Relaxed structures: MgAu2O4

In MgAu2O4, every O atom was replaced by S or Se. Each began in the structure of MgAu2O4, and the atoms and the lattice relaxed within its symmetry.

MgAu2O4 (I41/a), relaxed in optPBE-vdW (VASP):
{"group": "I4_1/a", "origin": 2, "cell": {"a": 5.763, "c": 10.324}, "sites": [["Au", "8c", 0, 0, 0], ["Mg", "4b", 0, 0.25, 0.625], ["O", "16f", 0.1858, 0.0636, 0.834]]}

MgAu2S4 (I41/a), relaxed in PBEsol (our DFT code):
{"group": "I4_1/a", "origin": 2, "cell": {"a": 6.653, "c": 11.901}, "sites": [["Au", "8c", 0, 0, 0], ["Mg", "4b", 0, 0.25, 0.625], ["S", "16f", 0.1623, 0.0623, 0.8264]]}

MgAu2S4 (I41/a), relaxed in optPBE-vdW (VASP):
{"group": "I4_1/a", "origin": 2, "cell": {"a": 6.755, "c": 12.189}, "sites": [["Au", "8c", 0, 0, 0], ["Mg", "4b", 0, 0.25, 0.625], ["S", "16f", 0.1666, 0.0628, 0.8281]]}

MgAu2Se4 (I41/a), relaxed in PBEsol (our DFT code):
{"group": "I4_1/a", "origin": 2, "cell": {"a": 6.954, "c": 12.539}, "sites": [["Au", "8c", 0, 0, 0], ["Mg", "4b", 0, 0.25, 0.625], ["Se", "16f", 0.1607, 0.0656, 0.8253]]}

MgAu2Se4 (I41/a), relaxed in optPBE-vdW (VASP):
{"group": "I4_1/a", "origin": 2, "cell": {"a": 7.082, "c": 12.876}, "sites": [["Au", "8c", 0, 0, 0], ["Mg", "4b", 0, 0.25, 0.625], ["Se", "16f", 0.1651, 0.0661, 0.827]]}
